Relaxed surfaces of CuZnS2 (I-42d)

Miller indices refer to the conventional cell with roughly a = 5.3 Å, c = 10.6 Å. A slab's termination, or an adsorbate's site, needn't be the most stable one. Unless it was free, the lattice is the bulk crystal's, which may come from another functional.

A (110) slab (6 Cu, 12 S and 6 Zn atoms), relaxed in r2SCAN:
24
Lattice="6.4785 0 0 -2.1935 6.0959 0 0 0 23.5335" pbc="T T F"
S -0.081 2.28 6.893
S 2.19 5.174 7.069
Cu 1.845 3.085 7.536
Zn 6.279 0.156 7.556
Cu 1.18 6.063 8.832
Zn -1.03 3.017 8.855
S 3.244 2.238 8.979
S -0.98 5.338 9.05
S -0.01 2.258 10.842
S 2.186 5.415 10.777
Zn 2.167 3.081 10.866
Cu -2.128 6.085 10.856
Zn 3.264 0.033 12.667
Cu -1.031 3.037 12.677
S -1.107 5.306 12.691
S 3.282 2.367 12.757
S 0.117 2.29 14.484
S 2.147 5.285 14.554
Cu 2.277 3.015 14.702
Zn -2.127 6.065 14.679
Cu 2.942 0.037 15.998
Zn 5.182 3.204 15.977
S 3.287 2.126 16.465
S -1.178 5.328 16.64

A (102) slab (12 Cu, 24 S and 12 Zn atoms), relaxed in r2SCAN:
48
Lattice="5.2688 0 0 0 14.9468 0 0 0 23.5613" pbc="T T F"
S 1.26 0.011 6.888
S 1.34 3.725 6.931
S 1.373 11.251 7.03
S 1.549 7.512 7.077
Cu 2.336 5.565 7.49
Cu 2.378 9.421 7.534
Zn 2.362 1.833 7.55
Zn 2.383 13.171 7.572
Cu 0.099 0.018 8.837
Zn 0.07 3.775 8.842
Zn 0.095 7.51 8.866
Cu 0.101 11.261 8.858
S 3.949 5.658 8.97
S 4.022 9.428 8.965
S 4.039 1.847 9.06
S 4.069 13.105 9.061
S 1.332 0.065 10.775
S 1.387 3.784 10.809
S 1.264 11.212 10.828
Cu 2.657 1.901 10.862
Cu 2.703 5.631 10.864
S 1.33 7.445 10.855
Zn 2.679 9.348 10.882
Zn 2.644 13.091 10.907
Zn 0.009 0.021 12.655
S 3.899 1.899 12.733
Zn 0.045 3.764 12.679
S 3.965 5.667 12.706
Cu 0.069 7.481 12.697
Cu 0.022 11.21 12.7
S 4.022 9.328 12.752
S 3.966 13.046 12.786
S 1.435 0.007 14.5
S 1.404 11.264 14.501
S 1.387 3.684 14.596
S 1.315 7.453 14.592
Cu 2.735 1.85 14.703
Zn 2.73 5.602 14.695
Zn 2.705 9.337 14.719
Cu 2.734 13.094 14.724
Cu 5.012 3.69 16.027
Zn 4.996 11.279 16.011
Zn 5.017 14.888 15.989
Cu 4.97 7.547 16.072
S 4.007 1.86 16.531
S 4.183 5.599 16.485
S 3.974 9.387 16.631
S 3.894 13.1 16.673

A (211) slab (10 Cu, 20 S and 10 Zn atoms), relaxed in r2SCAN with the first 15 atoms held:
40
Lattice="6.4785 0 0 0.051 9.8737 0 0 0 25.3287" pbc="T T F"
Zn 1.097 2.12 10.52
S 5.397 2.841 10.857
Zn 0.051 8.468 11.095
S 4.351 9.219 11.358
Cu 5.433 4.942 11.67
S 3.3 5.633 11.909
Cu 4.336 1.417 12.245
S 2.204 2.077 12.557
Zn 3.29 7.765 12.82
S 1.112 8.486 13.157
Zn 2.194 4.24 13.395
S 6.494 4.99 13.658
Cu 1.097 0.714 13.97
S 5.443 1.405 14.209
Cu 0.051 7.062 14.546
S 5.232 4.307 7.016
S 4.033 0.767 7.646
Cu 0.637 3.93 7.891
Cu 5.891 0.309 8.5
Zn 5.103 5.971 8.509
Zn 4.423 2.825 8.615
S 3.202 7.154 8.577
S 2.267 3.577 9.175
Cu 3.428 9.234 9.248
S 1.223 9.858 9.636
Cu 2.227 5.718 9.913
S 0.061 6.319 10.261
S 4.436 7.767 14.767
Zn 5.459 3.527 15.2
S 3.279 4.341 15.463
Zn 4.269 0.023 15.678
S 2.135 0.885 16.055
Cu 3.514 6.415 16.308
S 1.341 7.046 16.448
Cu 1.789 3.067 16.461
Zn 0.829 9.183 16.883
S 6.319 3.583 17.352
Zn 6.209 5.801 17.413
S 5.242 9.275 17.838
S 4.612 7.276 18.168

A (100) slab (8 Cu, 16 S and 8 Zn atoms), relaxed in r2SCAN:
32
Lattice="5.2688 0 0 0 10.6002 0 0 0 24.79" pbc="T T F"
S 0.863 0.791 6.944
S 4.628 9.883 6.922
Zn 2.751 10.546 8.268
Cu 4.997 8.487 8.569
Zn 0.267 2.096 8.694
Cu 2.694 5.303 9.106
S 1.231 3.875 9.629
S 4.129 6.773 9.599
S 1.439 9.307 9.727
S 3.814 1.277 9.849
Zn 5.254 5.294 11.038
Cu 0.062 10.563 11.022
Cu 2.533 2.64 11.117
Zn 2.743 7.95 11.083
S 1.255 1.297 12.423
S 3.828 4.005 12.352
S 1.379 6.597 12.367
S 4.075 9.305 12.438
Zn 5.16 2.65 13.707
Cu 0.101 7.94 13.673
Cu 2.572 5.263 13.768
Zn 2.649 10.594 13.752
S 4.089 6.577 14.941
S 1.196 4.007 15.063
S 3.774 1.473 15.191
S 1.403 9.175 15.161
Cu 5.209 0.002 15.684
Zn 2.368 7.397 16.096
Cu 2.906 3.187 16.221
Zn 5.152 5.246 16.522
S 1.771 6.091 17.846
S 3.275 4.583 17.868
